Relaxed structures from a DFT study of WOCl4 adsorbed on bare W(110)

They can include metastable forms and reference structures, such as a clean host or a free molecule. Learned potentials proposed many of the starting structures, and made any amorphous part.

A slab (Cl4OW65), relaxed in r2SCAN+rVV10 with the first 32 atoms held:
70
Lattice="10.9511 0 0 -3.6504 10.3248 0 0 0 28" pbc="T T F"
W 0.913 1.291 5
W 3.65 1.291 5
W 6.388 1.291 5
W 9.126 1.291 5
W 0 3.872 5
W 2.738 3.872 5
W 5.476 3.872 5
W 8.213 3.872 5
W -0.913 6.453 5
W 1.825 6.453 5
W 4.563 6.453 5
W 7.301 6.453 5
W -1.825 9.034 5
W 0.913 9.034 5
W 3.65 9.034 5
W 6.388 9.034 5
W 0 0 7.235
W 2.738 0 7.235
W 5.476 0 7.235
W 8.213 0 7.235
W -0.913 2.581 7.235
W 1.825 2.581 7.235
W 4.563 2.581 7.235
W 7.301 2.581 7.235
W -1.825 5.162 7.235
W 0.913 5.162 7.235
W 3.65 5.162 7.235
W 6.388 5.162 7.235
W -2.738 7.744 7.235
W 0 7.744 7.235
W 2.738 7.744 7.235
W 5.476 7.744 7.235
W 6.369 9.008 9.444
W 0.907 1.291 9.464
W 3.655 1.278 9.466
W 6.388 1.29 9.493
W 9.112 1.291 9.471
W 0.012 3.875 9.506
W 2.757 3.893 9.466
W 5.493 3.871 9.491
W 8.234 3.877 9.494
W -0.908 6.447 9.489
W 4.576 6.446 9.484
W 1.843 6.453 9.464
W 7.321 6.452 9.464
W -1.835 9.026 9.477
W 0.901 9.036 9.468
W 3.639 9.039 9.474
W 0.077 7.73 11.594
W 2.752 7.717 11.622
W 5.455 7.739 11.596
W 7.195 10.313 11.565
W 5.439 0.015 11.688
W 1.866 2.534 11.664
W 4.553 2.571 11.66
W 7.363 2.551 11.661
W 0.946 5.129 11.697
W 6.43 5.144 11.667
W 3.589 5.176 11.66
W 9.05 5.244 11.666
W -2.692 7.784 11.694
W -0.863 10.3 11.724
W 4.584 10.282 11.663
W -0.828 2.555 11.807
O -2.41 9.559 12.996
Cl 6.957 0.876 13.59
W 0.944 1.194 13.573
Cl 4.907 4.266 13.562
Cl -0.627 4.455 13.577
Cl 0.829 2.174 15.617

A slab (Cl4OW65), relaxed in r2SCAN+rVV10 with the first 32 atoms held:
70
Lattice="10.9511 0 0 -3.6504 10.3248 0 0 0 28" pbc="T T F"
W 0.913 1.291 5
W 3.65 1.291 5
W 6.388 1.291 5
W 9.126 1.291 5
W 0 3.872 5
W 2.738 3.872 5
W 5.476 3.872 5
W 8.213 3.872 5
W -0.913 6.453 5
W 1.825 6.453 5
W 4.563 6.453 5
W 7.301 6.453 5
W -1.825 9.034 5
W 0.913 9.034 5
W 3.65 9.034 5
W 6.388 9.034 5
W 0 0 7.235
W 2.738 0 7.235
W 5.476 0 7.235
W 8.213 0 7.235
W -0.913 2.581 7.235
W 1.825 2.581 7.235
W 4.563 2.581 7.235
W 7.301 2.581 7.235
W -1.825 5.162 7.235
W 0.913 5.162 7.235
W 3.65 5.162 7.235
W 6.388 5.162 7.235
W -2.738 7.744 7.235
W 0 7.744 7.235
W 2.738 7.744 7.235
W 5.476 7.744 7.235
W 0.018 3.906 9.44
W 0.904 1.304 9.469
W 3.649 1.29 9.468
W 6.389 1.282 9.497
W 9.118 1.291 9.483
W 2.746 3.87 9.471
W 5.495 3.852 9.486
W 8.216 3.867 9.473
W 1.822 6.449 9.482
W 4.56 6.445 9.471
W 7.302 6.447 9.472
W -0.917 6.462 9.487
W -1.838 9.047 9.478
W 0.909 9.039 9.475
W 3.635 9.018 9.477
W 6.381 9.038 9.472
W 5.401 0.028 11.648
W -0.872 2.617 11.618
W 1.846 2.581 11.629
W 4.56 2.584 11.637
W 0.969 5.131 11.634
W 6.401 5.14 11.637
W 3.654 5.184 11.639
W 5.51 7.691 11.622
W 8.16 7.772 11.624
W -0.922 10.305 11.617
W 9.092 5.19 11.652
W 2.766 7.726 11.651
W -0.039 7.762 11.653
W 4.584 10.262 11.652
W 10.908 0.013 11.792
W 7.298 2.583 11.863
Cl -0.333 6.024 13.551
Cl 2.985 9.414 13.558
W 9.286 1.626 13.736
O 7.537 2.215 13.785
Cl 7.308 10.214 14.272
Cl -0.759 2.764 15.527

A slab (Cl4OW65), relaxed in rev-vdW-DF2 with the first 32 atoms held:
70
Lattice="10.9873 0 0 -3.6624 10.3589 0 0 0 28.0924" pbc="T T F"
W 0.916 1.295 5.016
W 3.662 1.295 5.016
W 6.409 1.295 5.016
W 9.156 1.295 5.016
W 0 3.885 5.016
W 2.747 3.885 5.016
W 5.494 3.885 5.016
W 8.24 3.885 5.016
W -0.916 6.474 5.016
W 1.831 6.474 5.016
W 4.578 6.474 5.016
W 7.325 6.474 5.016
W -1.831 9.064 5.016
W 0.916 9.064 5.016
W 3.662 9.064 5.016
W 6.409 9.064 5.016
W 0 0 7.259
W 2.747 0 7.259
W 5.494 0 7.259
W 8.24 0 7.259
W -0.916 2.59 7.259
W 1.831 2.59 7.259
W 4.578 2.59 7.259
W 7.325 2.59 7.259
W -1.831 5.179 7.259
W 0.916 5.179 7.259
W 3.662 5.179 7.259
W 6.409 5.179 7.259
W -2.747 7.77 7.259
W 0 7.77 7.259
W 2.747 7.77 7.259
W 5.494 7.77 7.259
W 0.91 1.29 9.513
W 3.674 1.289 9.502
W 6.412 1.291 9.503
W 9.149 1.307 9.504
W -0.02 3.89 9.497
W 2.718 3.857 9.468
W 5.495 3.886 9.493
W 8.22 3.904 9.516
W -0.918 6.47 9.515
W 1.834 6.46 9.518
W 4.578 6.477 9.511
W 7.306 6.491 9.518
W -1.821 9.064 9.496
W 0.93 9.053 9.509
W 3.677 9.053 9.514
W 6.417 9.074 9.497
W 0.014 0.035 11.637
W 8.245 0.051 11.649
W 1.826 2.575 11.636
W 3.702 5.07 11.636
W 2.761 0.004 11.678
W -0.914 2.627 11.671
W 4.573 2.569 11.661
W 7.316 2.605 11.659
W -1.819 5.198 11.669
W 0.904 5.199 11.736
W -2.721 7.793 11.665
W -0.046 7.815 11.652
W 1.833 10.352 11.663
W 6.38 5.204 11.817
W 2.775 7.788 11.813
W 5.533 7.825 11.761
O 2.384 5.816 13.042
W 4.22 6.416 13.849
Cl 5.82 8.201 14.224
Cl 6.271 5.069 14.251
Cl 2.587 8.281 14.258
Cl 3.572 5.515 15.904

A slab (Cl4OW65), relaxed in vdW-DF2 with the first 32 atoms held:
70
Lattice="11.2424 0 0 -3.7475 10.5994 0 0 0 28.7448" pbc="T T F"
W 0.937 1.325 5.133
W 3.747 1.325 5.133
W 6.558 1.325 5.133
W 9.369 1.325 5.133
W 0 3.975 5.133
W 2.811 3.975 5.133
W 5.622 3.975 5.133
W 8.431 3.975 5.133
W -0.937 6.625 5.133
W 1.873 6.625 5.133
W 4.684 6.625 5.133
W 7.495 6.625 5.133
W -1.874 9.274 5.133
W 0.937 9.274 5.133
W 3.747 9.274 5.133
W 6.558 9.274 5.133
W 0 0 7.428
W 2.811 0 7.428
W 5.622 0 7.428
W 8.431 0 7.428
W -0.937 2.65 7.428
W 1.873 2.65 7.428
W 4.684 2.65 7.428
W 7.495 2.65 7.428
W -1.874 5.299 7.428
W 0.937 5.299 7.428
W 3.747 5.299 7.428
W 6.558 5.299 7.428
W -2.811 7.95 7.428
W 0 7.95 7.428
W 2.811 7.95 7.428
W 5.622 7.95 7.428
W 0.93 1.319 9.738
W 3.758 1.319 9.722
W 6.56 1.323 9.724
W 9.363 1.337 9.726
W 2.78 3.948 9.692
W -0.02 3.981 9.72
W 5.622 3.978 9.716
W 8.409 3.996 9.741
W -0.936 6.619 9.739
W 4.687 6.627 9.747
W 7.474 6.642 9.746
W -1.864 9.274 9.718
W 0.951 9.263 9.731
W 3.764 9.262 9.739
W 6.564 9.283 9.724
W 1.88 6.61 9.751
W 0.013 0.035 11.913
W 8.441 0.057 11.917
W 1.865 2.628 11.906
W 4.677 2.629 11.93
W -0.934 2.687 11.944
W 7.486 2.665 11.929
W 3.806 5.178 11.923
W -1.852 5.318 11.942
W -2.787 7.975 11.933
W -0.052 7.998 11.923
W 1.877 10.596 11.929
W 2.827 0.004 11.951
W 0.917 5.316 12.02
W 6.537 5.319 12.103
W 2.84 7.996 12.091
W 5.657 8.008 12.058
O 2.432 5.906 13.34
W 4.275 6.562 14.201
Cl 6.415 5.173 14.61
Cl 2.559 8.439 14.63
Cl 5.9 8.381 14.645
Cl 3.607 5.588 16.274

A slab (Cl4OW65), relaxed in rev-vdW-DF2 with the first 32 atoms held:
70
Lattice="10.9873 0 0 -3.6624 10.3589 0 0 0 28.0924" pbc="T T F"
W 0.916 1.295 5.016
W 3.662 1.295 5.016
W 6.409 1.295 5.016
W 9.156 1.295 5.016
W 0 3.885 5.016
W 2.747 3.885 5.016
W 5.494 3.885 5.016
W 8.24 3.885 5.016
W -0.916 6.474 5.016
W 1.831 6.474 5.016
W 4.578 6.474 5.016
W 7.325 6.474 5.016
W -1.831 9.064 5.016
W 0.916 9.064 5.016
W 3.662 9.064 5.016
W 6.409 9.064 5.016
W 0 0 7.259
W 2.747 0 7.259
W 5.494 0 7.259
W 8.24 0 7.259
W -0.916 2.59 7.259
W 1.831 2.59 7.259
W 4.578 2.59 7.259
W 7.325 2.59 7.259
W -1.831 5.179 7.259
W 0.916 5.179 7.259
W 3.662 5.179 7.259
W 6.409 5.179 7.259
W -2.747 7.77 7.259
W 0 7.77 7.259
W 2.747 7.77 7.259
W 5.494 7.77 7.259
W 0.906 1.301 9.493
W 3.655 1.285 9.506
W 6.405 1.291 9.515
W 9.152 1.288 9.515
W 0.003 3.891 9.513
W 2.77 3.909 9.466
W 5.507 3.88 9.511
W 8.253 3.882 9.508
W -0.911 6.478 9.517
W 1.829 6.481 9.511
W 4.588 6.467 9.507
W 7.345 6.466 9.497
W 6.39 9.04 9.466
W -1.835 9.069 9.516
W 0.893 9.08 9.503
W 3.647 9.066 9.507
W 5.484 7.775 11.637
W 5.473 0.037 11.695
W 1.847 2.6 11.656
W 4.573 2.607 11.666
W 7.353 2.564 11.69
W 6.456 5.15 11.713
W 0.98 5.154 11.679
W 3.606 5.224 11.686
W 9.117 5.202 11.703
W -0.024 7.79 11.69
W 2.764 7.764 11.652
W 8.193 7.777 11.665
W 4.61 10.305 11.689
W 7.321 10.333 11.666
W -0.901 10.345 11.796
W 10.046 2.609 11.873
Cl 7.021 0.855 13.64
W 0.845 1.345 13.639
Cl 4.888 4.31 13.615
Cl -0.317 6.013 13.611
O -0.673 2.429 13.835
Cl 2.682 0.055 14.439

A slab (Cl4OW65), relaxed in vdW-DF2 with the first 32 atoms held:
70
Lattice="11.2424 0 0 -3.7475 10.5994 0 0 0 28.7448" pbc="T T F"
W 0.937 1.325 5.133
W 3.747 1.325 5.133
W 6.558 1.325 5.133
W 9.369 1.325 5.133
W 0 3.975 5.133
W 2.811 3.975 5.133
W 5.622 3.975 5.133
W 8.431 3.975 5.133
W -0.937 6.625 5.133
W 1.873 6.625 5.133
W 4.684 6.625 5.133
W 7.495 6.625 5.133
W -1.874 9.274 5.133
W 0.937 9.274 5.133
W 3.747 9.274 5.133
W 6.558 9.274 5.133
W 0 0 7.428
W 2.811 0 7.428
W 5.622 0 7.428
W 8.431 0 7.428
W -0.937 2.65 7.428
W 1.873 2.65 7.428
W 4.684 2.65 7.428
W 7.495 2.65 7.428
W -1.874 5.299 7.428
W 0.937 5.299 7.428
W 3.747 5.299 7.428
W 6.558 5.299 7.428
W -2.811 7.95 7.428
W 0 7.95 7.428
W 2.811 7.95 7.428
W 5.622 7.95 7.428
W 0.919 1.337 9.724
W 3.741 1.319 9.73
W 6.552 1.322 9.741
W 9.364 1.315 9.74
W 0.005 3.983 9.742
W 2.835 3.998 9.692
W 5.632 3.97 9.738
W 8.444 3.972 9.732
W -0.934 6.63 9.744
W 1.872 6.629 9.735
W 4.695 6.615 9.731
W 7.514 6.615 9.719
W -1.881 9.28 9.736
W 0.917 9.288 9.726
W 3.733 9.277 9.733
W 6.542 9.252 9.69
W 4.663 2.649 11.95
W 2.83 7.945 11.918
W 5.619 7.963 11.907
W 8.389 7.976 11.941
W 5.569 0.033 11.972
W 7.513 2.627 11.958
W 1.886 2.651 11.96
W 1.02 5.267 11.952
W 6.625 5.262 11.98
W 9.313 5.338 11.977
W 3.68 5.353 11.962
W -0.024 8.002 11.965
W 4.725 10.535 11.96
W -0.933 10.591 11.996
W 7.496 10.582 11.974
W 10.258 2.682 12.117
Cl 7.228 0.867 14.008
W 0.808 1.422 14.025
Cl 4.981 4.454 13.984
Cl -0.3 6.103 13.977
O -0.716 2.514 14.136
Cl 2.283 0.393 15.528
